Relaxed point defects in Mg2Mo3O8 (P63mc)

Each is one defect in a periodic cell, named by the atoms that it adds and removes. Nearby atoms may have rearranged, and its site needn't be the most stable one. Unless it was free, the lattice is the bulk crystal's, which may come from another functional.

One interstitial O atom (Mg12Mo18O49, charge -2), loosely relaxed in r2SCAN:
79
Lattice="0 0 9.9238 8.6307 4.9829 0 0 9.9659 0" pbc="T T T"
Mg 5.775 6.63 0.156
Mg 0 6.667 0.157
Mg 2.681 11.512 0.381
O 0.96 0.553 0.796
O 2.9 3.382 1.319
O 4.341 5.818 1.313
O 1.46 5.851 1.322
O 5.798 8.302 1.323
O 4.38 10.785 1.32
O 7.21 10.815 1.314
O 0.059 3.37 1.418
O 7.15 5.837 1.392
O 2.949 8.33 1.418
O 8.628 13.239 1.39
O 5.782 3.338 1.461
O 2.147 1.239 2.433
Mo 0.132 1.478 2.437
Mo 1.346 9.34 2.436
Mo 1.648 4.297 2.523
Mo 4.157 4.281 2.506
Mo 7.438 4.294 2.523
Mo 2.912 6.462 2.494
Mo 4.546 9.243 2.523
Mo 7.054 9.254 2.494
Mo 5.787 11.425 2.506
O 1.593 7.545 3.633
O 4.292 7.462 3.628
O 7.332 7.571 3.634
O 8.608 9.951 3.628
O 4.417 2.549 3.651
O 5.766 4.847 3.69
O 7.082 12.535 3.69
O 1.267 2.816 3.802
O 3.072 9.654 3.801
O 2.912 5.033 3.929
O 5.815 9.97 3.928
O 0.157 10.055 3.907
Mg 2.787 1.608 4.298
Mg 5.834 6.629 4.422
Mg 0.029 6.72 4.422
Mg 5.703 3.292 5.063
Mg 2.911 8.213 5.095
Mg 8.569 8.38 5.096
O 7.139 4.121 6.237
O 1.385 4.14 6.326
O 4.288 4.124 6.3
O 2.847 6.619 6.313
O 8.586 6.658 6.272
O 1.429 9.087 6.273
O 4.279 9.094 6.325
O 7.156 9.121 6.313
O 5.716 11.616 6.299
O 5.708 6.642 6.392
O 2.843 11.606 6.364
O 8.606 11.587 6.392
Mo 7.334 5.685 7.398
Mo 1.224 10.671 7.426
Mo 8.591 13.473 7.399
Mo 2.847 3.493 7.468
Mo 1.59 5.682 7.477
Mo 4.109 5.678 7.47
Mo 5.717 8.5 7.478
Mo 4.451 10.683 7.467
Mo 6.971 10.684 7.47
O 1.511 2.402 8.59
O 5.73 5.079 8.597
O 1.297 7.407 8.602
O 4.396 7.39 8.627
O 7.064 7.384 8.602
O 2.837 10.072 8.59
O 8.598 10.077 8.627
O 4.177 12.376 8.601
O 7.264 12.388 8.596
O 8.54 4.93 8.778
O 2.855 4.952 8.888
O 5.716 9.96 8.889
Mg 5.715 3.299 9.439
Mg 2.841 8.3 9.408
Mg 8.61 8.275 9.409

One interstitial O atom (Mg12Mo18O49, charge -1, atomic moments summing to 0.9 μB), loosely relaxed in r2SCAN:
79
Lattice="0 0 9.9238 8.6307 4.9829 0 0 9.9659 0" pbc="T T T"
Mg 5.764 6.637 0.149
Mg 0 6.654 0.149
Mg 2.806 11.585 0.209
O 1.033 0.595 0.796
O 2.885 3.365 1.322
O 1.445 5.837 1.336
O 4.329 5.818 1.322
O 5.778 8.297 1.336
O 4.358 10.78 1.323
O 7.204 10.804 1.322
O 0.035 3.345 1.433
O 7.155 5.83 1.369
O 2.916 8.322 1.433
O 8.626 13.247 1.368
O 5.771 13.297 1.456
O 2.061 1.189 2.288
Mo 0.067 1.476 2.467
Mo 1.635 4.282 2.523
Mo 4.148 4.271 2.503
Mo 2.901 6.452 2.496
Mo 4.527 9.239 2.523
Mo 1.312 9.284 2.467
Mo 7.038 9.25 2.496
Mo 5.773 11.421 2.504
Mo 7.415 14.246 2.519
O 4.26 7.482 3.64
O 7.326 7.541 3.638
O 1.564 7.556 3.638
O 8.61 9.913 3.64
O 4.41 12.511 3.646
O 5.76 4.847 3.675
O 7.079 12.53 3.675
O 1.278 2.739 3.789
O 3.012 9.701 3.789
O 2.9 5.018 3.926
O 0.097 10.02 3.912
O 5.796 9.967 3.927
Mg 2.809 1.621 4.343
Mg 5.803 6.627 4.436
Mg 0.011 6.694 4.437
Mg 5.719 3.301 5.073
Mg 2.899 8.241 5.103
Mg 8.587 8.355 5.103
O 1.399 4.148 6.317
O 4.304 4.133 6.3
O 7.155 4.13 6.264
O 2.859 6.632 6.31
O 8.598 6.655 6.284
O 1.432 9.1 6.284
O 4.293 9.103 6.317
O 7.173 9.125 6.31
O 5.732 11.626 6.3
O 2.855 1.648 6.372
O 5.727 6.641 6.402
O 8.616 11.604 6.402
Mo 1.235 0.712 7.432
Mo 7.347 5.693 7.426
Mo 8.605 13.48 7.427
Mo 2.858 3.511 7.458
Mo 1.603 5.693 7.473
Mo 4.118 5.689 7.469
Mo 5.732 8.505 7.474
Mo 4.47 10.684 7.456
Mo 6.987 10.687 7.469
O 1.526 2.414 8.593
O 5.739 5.09 8.607
O 1.31 7.41 8.611
O 4.408 7.397 8.626
O 7.073 7.393 8.611
O 2.855 10.079 8.593
O 8.611 10.084 8.626
O 4.179 12.378 8.619
O 7.278 12.39 8.607
O 8.573 4.949 8.82
O 2.862 4.96 8.885
O 5.728 9.963 8.885
Mg 5.729 3.307 9.427
Mg 2.858 8.303 9.409
Mg 8.621 8.288 9.409

One interstitial Mg atom (Mg13Mo18O48, charge +2), loosely relaxed in r2SCAN:
79
Lattice="0 0 9.9238 8.6307 4.9829 0 0 9.9659 0" pbc="T T T"
Mg 5.754 11.327 0.02
Mg 2.816 1.665 0.132
Mg 0.062 6.648 0.132
Mg 5.755 6.74 0.101
O 2.872 3.293 1.316
O 1.437 5.799 1.312
O 4.339 5.794 1.292
O 7.17 5.793 1.292
O 0.004 8.276 1.316
O 5.754 8.324 1.346
O 1.44 10.782 1.311
O 4.359 10.806 1.339
O 7.148 10.806 1.338
O 2.893 8.302 1.429
O 8.613 8.303 1.429
O 5.753 13.19 1.376
Mo 1.623 4.241 2.474
Mo 4.132 4.239 2.464
Mo 2.889 6.416 2.461
Mo 8.618 6.417 2.461
Mo 1.251 9.225 2.472
Mo 4.482 9.221 2.53
Mo 7.023 9.222 2.527
Mo 7.374 14.205 2.467
Mo 5.753 11.412 2.669
O 1.317 2.543 3.618
O 5.753 4.816 3.615
O 0.006 4.857 3.628
O 1.559 7.527 3.617
O 4.205 7.523 3.625
O 7.299 7.522 3.624
O 2.869 9.84 3.63
O 4.407 12.5 3.683
O 7.099 12.5 3.683
O 2.892 4.971 3.884
O 8.614 14.938 3.884
O 5.753 9.889 3.982
Mg 0.037 6.636 4.45
Mg 5.752 6.613 4.385
Mg 2.837 1.653 4.45
Mg 0.024 3.312 5.059
Mg 5.752 3.347 5.106
Mg 2.85 8.297 5.058
O 4.293 9.14 6.215
O 7.213 9.14 6.215
O 0.043 1.671 6.254
O 1.452 4.133 6.295
O 4.336 4.159 6.311
O 7.168 4.157 6.31
O 2.834 6.656 6.254
O 5.754 6.667 6.327
O 1.423 9.116 6.297
O 5.753 11.645 6.28
O 2.897 11.638 6.408
O 8.61 11.637 6.408
Mo 1.609 5.713 7.446
Mo 4.118 5.763 7.403
Mo 7.391 5.76 7.4
Mo 5.753 8.495 7.364
Mo 1.27 10.697 7.449
Mo 4.483 10.668 7.39
Mo 7.025 10.668 7.392
Mo 2.885 3.551 7.461
Mo 8.62 13.517 7.463
O 5.754 5.305 8.544
O 4.409 7.471 8.538
O 7.098 7.471 8.537
O 1.58 2.445 8.604
O 1.297 7.427 8.604
O 2.899 10.106 8.597
O 8.608 10.108 8.595
O 4.337 12.356 8.725
O 7.17 12.358 8.726
O 5.754 9.856 8.805
O 2.891 5.025 8.856
O 8.617 5.026 8.856
Mg 0.016 3.33 9.391
Mg 5.751 3.688 9.379
Mg 2.86 8.312 9.392
